Relaxed structures from a DFT study of these cases:
- the sublimation Zn2(C11H17)2(s) → Zn2(C11H17)2(g) (C11H17 has SMILES CCc1c(C)c(C)[c-](C)c1C); molecular crystal, 2 formula units per primitive cell
- the sublimation 1/2 Zn2(C11H17)2(s) → ZnC11H17(g) (C11H17 has SMILES CCc1c(C)c(C)[c-](C)c1C); molecular crystal, 2 formula units per primitive cell
- solid Zn2(C11H17)2 (C11H17 has SMILES CCc1c(C)c(C)[c-](C)c1C); molecular crystal, 2 formula units per primitive cell
- gaseous Zn2(C11H17)2 (C11H17 has SMILES CCc1c(C)c(C)[c-](C)c1C); 2 formula units per primitive cell
- gaseous ZnC11H17, the monomer of Zn2(C11H17)2 (C11H17 has SMILES CCc1c(C)c(C)[c-](C)c1C); 2 formula units per primitive cell

They can include metastable forms, forms that only their symmetry keeps from distorting, and reference structures, such as a clean host or a free molecule. Many lattices were held, and may come from another functional.

The crystal (Zn2(C11H17)2), relaxed in rev-vdW-DF2 with the lattice free:
{"group": "P-1", "cell": {"a": 6.98, "b": 10.259, "c": 14.791, "alpha": 85.95, "beta": 89.89, "gamma": 76.14}, "sites": [["C", "2i", 0.1037, 0.1348, 0.0288], ["C", "2i", 0.1052, 0.2131, 0.2519], ["C", "2i", 0.112, 0.7252, 0.7463], ["C", "2i", 0.1154, 0.8308, 0.2916], ["C", "2i", 0.1496, 0.1319, 0.4232], ["C", "2i", 0.1641, 0.2465, 0.0774], ["C", "2i", 0.1824, 0.4179, 0.5955], ["C", "2i", 0.1857, 0.3859, 0.8153], ["C", "2i", 0.2238, 0.1473, 0.3288], ["C", "2i", 0.2284, 0.2003, 0.1736], ["C", "2i", 0.3241, 0.7478, 0.2929], ["C", "2i", 0.3372, 0.639, 0.0684], ["C", "2i", 0.3582, 0.3638, 0.6572], ["C", "2i", 0.359, 0.348, 0.7543], ["C", "2i", 0.3819, 0.7556, 0.1178], ["C", "2i", 0.3841, 0.7135, 0.4688], ["C", "2i", 0.4089, 0.9268, 0.8589], ["C", "2i", 0.4141, 0.9965, 0.6464], ["C", "2i", 0.4194, 0.0915, 0.2979], ["C", "2i", 0.4222, 0.124, 0.202], ["C", "2i", 0.4446, 0.6951, 0.3724], ["C", "2i", 0.4457, 0.7197, 0.2152], ["H", "2i", 0.0107, 0.2072, 0.4325], ["H", "2i", 0.0197, 0.896, 0.9362], ["H", "2i", 0.0246, 0.8055, 0.2378], ["H", "2i", 0.0397, 0.3366, 0.0756], ["H", "2i", 0.0419, 0.8175, 0.3564], ["H", "2i", 0.0536, 0.4466, 0.7785], ["H", "2i", 0.0571, 0.1673, 0.958], ["H", "2i", 0.0607, 0.4849, 0.6296], ["H", "2i", 0.1124, 0.9391, 0.28], ["H", "2i", 0.1193, 0.0316, 0.4382], ["H", "2i", 0.1229, 0.3354, 0.5716], ["H", "2i", 0.1465, 0.2948, 0.8464], ["H", "2i", 0.1531, 0.6538, 0.6932], ["H", "2i", 0.1676, 0.6708, 0.8113], ["H", "2i", 0.1963, 0.8026, 0.7326], ["H", "2i", 0.2115, 0.6056, 0.0992], ["H", "2i", 0.2158, 0.4432, 0.8719], ["H", "2i", 0.2191, 0.4745, 0.5344], ["H", "2i", 0.2276, 0.0452, 0.0284], ["H", "2i", 0.2291, 0.7094, 0.479], ["H", "2i", 0.2511, 0.8413, 0.1139], ["H", "2i", 0.2558, 0.1443, 0.4749], ["H", "2i", 0.2655, 0.9475, 0.823], ["H", "2i", 0.2712, 0.9718, 0.6607], ["H", "2i", 0.2847, 0.2782, 0.0402], ["H", "2i", 0.3011, 0.6688, 0.996], ["H", "2i", 0.3966, 0.1035, 0.6594], ["H", "2i", 0.398, 0.812, 0.4903], ["H", "2i", 0.4041, 0.855, 0.9175], ["H", "2i", 0.4206, 0.0223, 0.8861], ["H", "2i", 0.4411, 0.9871, 0.5736], ["H", "2i", 0.465, 0.5515, 0.0725], ["H", "2i", 0.4757, 0.6358, 0.5163], ["H", "2i", 0.4994, 0.7919, 0.0809], ["Zn", "2i", 0.3515, 0.3201, 0.2726], ["Zn", "2i", 0.4219, 0.5205, 0.2975]]}

A free molecule (22 C, 34 H and 2 Zn atoms), relaxed in rev-vdW-DF2:
58
pbc="F F F"
H 2.202 -0.813 1.4
H 2.349 -1.271 3.12
H 0.756 -0.858 2.425
H 0.885 4.361 2.837
H 2.51 3.758 3.26
H 2.224 4.545 1.685
H 0.832 -3.151 -3.541
H -0.935 -3.325 -3.55
H 0.094 -4.732 -3.223
H -2.813 -4.767 -1.16
H -2.805 -3.34 -2.214
H -3.373 -3.203 -0.537
H -1.522 2.994 -3.305
H 0.246 2.996 -3.462
H -0.605 4.482 -2.998
H -3.636 2.452 -0.113
H -3.243 2.75 -1.818
H -3.31 4.103 -0.673
H 2.948 -4.142 -1.19
H 3.154 -2.521 -0.495
H 2.634 -2.706 -2.181
H -2.68 -2.771 1.611
H -1.258 -2.587 2.654
H -1.834 -4.208 2.213
H 2.208 2.674 -2.298
H 2.898 2.49 -0.673
H 2.456 4.1 -1.274
H -1.183 1.924 2.847
H -2.708 1.977 1.94
H -1.982 3.478 2.543
H 2.468 -3.317 1.676
H 1.037 -3.362 2.698
H 2.358 2.027 1.45
H 1.032 1.845 2.593
C 1.715 -1.362 2.223
C 1.786 3.871 2.437
C -0.014 -3.647 -3.042
C -2.62 -3.679 -1.184
C -0.592 3.384 -2.865
C -3.002 3.048 -0.787
C 2.524 -3.122 -1.168
C -1.683 -3.181 1.831
C 2.147 3.039 -1.261
C -1.749 2.495 2.096
C 1.49 -2.834 1.841
C 1.435 2.512 1.811
C -0.051 -3.345 -1.574
C -1.224 -3.366 -0.735
C -0.462 3.017 -1.417
C -1.545 2.871 -0.481
C 1.091 -3.136 -0.725
C -0.797 -3.172 0.622
C 0.771 2.878 -0.691
C -0.979 2.643 0.818
C 0.628 -3.039 0.626
C 0.449 2.644 0.688
Zn -0.32 -1.332 -0.705
Zn -0.404 0.934 -0.606

A free molecule (22 C, 34 H and 2 Zn atoms), relaxed in rev-vdW-DF2:
58
pbc="F F F"
H 0.979 -2.207 -0.987
H 1.524 -2.716 -2.61
H 0.994 -1.036 -2.317
H -4.041 -3.106 -1.231
H -3.368 -4.457 -0.281
H -4.312 -3.176 0.523
H 2.975 0.377 3.585
H 3.07 2.107 3.201
H 4.537 1.11 3.176
H 4.559 3.47 0.504
H 3.085 3.631 1.479
H 3.005 3.8 -0.287
H -3.331 3.148 1.186
H -3.321 2.072 2.598
H -4.765 2.177 1.573
H -2.507 2.269 -2.491
H -2.963 3.234 -1.072
H -4.2 2.329 -1.965
H 4.179 -2.161 1.82
H 2.606 -2.596 1.122
H 2.683 -1.702 2.652
H 2.724 2.621 -2.241
H 2.64 0.993 -2.94
H 4.216 1.725 -2.576
H -2.854 -0.078 3.285
H -2.493 -1.72 2.715
H -4.163 -1.119 2.697
H -1.81 0.174 -3.153
H -3.25 -0.86 -3.115
H -1.672 -1.519 -2.638
H 3.503 -2.374 -1.114
H 3.517 -1.209 -2.433
H -1.827 -2.875 0.91
H -1.561 -2.805 -0.83
C 1.537 -1.889 -1.881
C -3.575 -3.375 -0.27
C 3.46 1.115 2.929
C 3.479 3.235 0.53
C -3.659 2.164 1.555
C -3.156 2.289 -1.603
C 3.146 -1.802 1.659
C 3.178 1.619 -2.212
C -3.111 -0.829 2.523
C -2.31 -0.624 -2.583
C 2.976 -1.49 -1.513
C -2.292 -2.561 -0.04
C 3.236 0.804 1.479
C 3.243 1.761 0.398
C -3.144 1.046 0.701
C -2.932 1.097 -0.722
C 3.129 -0.507 0.903
C 3.139 1.029 -0.834
C -2.912 -0.307 1.132
C -2.571 -0.218 -1.164
C 3.077 -0.366 -0.52
C -2.554 -1.083 -0.021
Zn 1.259 0.787 0.476
Zn -0.997 0.583 0.336

A free molecule (22 C, 34 H and 2 Zn atoms), relaxed in rev-vdW-DF2:
58
pbc="F F F"
H 1.088 2.457 -0.605
H 1.509 3.948 0.283
H 0.872 2.525 1.153
H -4.043 1.847 -3.068
H -3.403 1.227 -4.613
H -4.337 0.158 -3.533
H 3.302 -2.549 -1.857
H 3.211 -3.538 -0.385
H 4.749 -2.794 -0.861
H 4.312 -2.658 2.674
H 2.93 -3.454 1.897
H 2.667 -2.359 3.269
H -3.287 -1.935 2.452
H -3.298 -3.066 1.084
H -4.736 -2.09 1.44
H -2.448 1.84 2.415
H -2.893 0.239 3.041
H -4.143 1.318 2.392
H 4.539 0.503 -2.174
H 2.953 1.302 -2.17
H 3.089 -0.401 -2.648
H 2.286 -0.159 3.826
H 2.28 1.501 3.203
H 3.813 0.725 3.648
H -2.876 -3.253 -1.173
H -2.517 -2.329 -2.645
H -4.183 -2.425 -2.039
H -1.791 2.963 0.528
H -3.228 3.157 -0.492
H -1.649 2.841 -1.236
H 3.592 2.685 -0.299
H 3.377 2.751 1.446
H -1.853 -0.309 -3.372
H -1.563 1.366 -2.912
C 1.526 2.847 0.327
C -3.593 0.97 -3.559
C 3.657 -2.63 -0.818
C 3.263 -2.511 2.356
C -3.631 -2.071 1.416
C -3.103 0.972 2.247
C 3.468 0.356 -1.944
C 2.828 0.548 3.179
C -3.126 -2.337 -1.728
C -2.289 2.586 -0.378
C 2.955 2.316 0.523
C -2.301 0.548 -2.841
C 3.323 -1.407 -0.019
C 3.141 -1.354 1.411
C -3.128 -0.986 0.513
C -2.908 0.386 0.881
C 3.267 -0.061 -0.518
C 2.974 0.025 1.781
C -2.903 -1.104 -0.904
C -2.551 1.112 -0.301
C 3.061 0.818 0.592
C -2.541 0.195 -1.403
Zn 1.263 -0.71 0.434
Zn -0.974 -0.543 0.086

A free molecule (11 C, 17 H and 1 Zn atoms, net moment 1 μB), relaxed in rev-vdW-DF2:
29
pbc="F F F"
H -2.903 -1.292 -0.721
H -2.669 -2.829 -1.595
H -1.974 -1.316 -2.233
H -0.288 2.06 2.866
H 0.815 3.009 1.848
H 1.429 1.621 2.766
H 3.135 1.579 -0.013
H 2.057 2.978 -0.176
H 2.453 1.991 -1.599
H -0.957 -1.302 2.814
H -2.349 -0.974 1.768
H -1.696 0.31 2.804
H 1.736 0.224 -2.787
H 0.5 -1.045 -2.872
H 2.059 -1.377 -2.097
H -1.13 -2.725 0.384
H -0.206 -2.748 -1.12
C -2.184 -1.881 -1.312
C 0.567 1.989 2.178
C 2.226 1.948 -0.524
C -1.417 -0.538 2.162
C 1.279 -0.605 -2.229
C -0.891 -2.131 -0.514
C 0.281 1.071 1.03
C 1.06 1.051 -0.239
C -0.487 -0.116 1.064
C 0.727 -0.146 -0.913
C -0.211 -0.856 -0.117
Zn -0.965 2.052 -0.624

A free molecule (11 C, 17 H and 1 Zn atoms, net moment 1 μB), relaxed in rev-vdW-DF2:
29
pbc="F F F"
H 0.427 2.834 -0.893
H 1.246 2.925 -2.474
H 1.956 1.966 -1.149
H 1.939 -2.436 1.604
H 0.334 -2.749 2.306
H 1.305 -1.396 2.896
H -1.082 -0.041 3.296
H -1.9 -1.481 2.68
H -2.583 0.131 2.362
H 2.969 -0.466 -0.762
H 2.082 -1.337 -2.025
H 2.523 -2.165 -0.521
H -3.163 1.063 0.432
H -2.629 1.337 -1.235
H -2.009 2.361 0.073
H -0.698 1.35 -2.608
H 0.823 0.486 -2.863
C 1.01 2.26 -1.629
C 1.028 -1.953 1.984
C -1.644 -0.436 2.432
C 2.169 -1.209 -0.935
C -2.292 1.324 -0.187
C 0.227 1.022 -2.105
C 0.404 -1.056 0.964
C -0.843 -0.349 1.173
C 0.872 -0.782 -0.318
C -1.156 0.369 0.022
C -0.096 0.113 -0.954
Zn -1.218 -1.684 -1.565
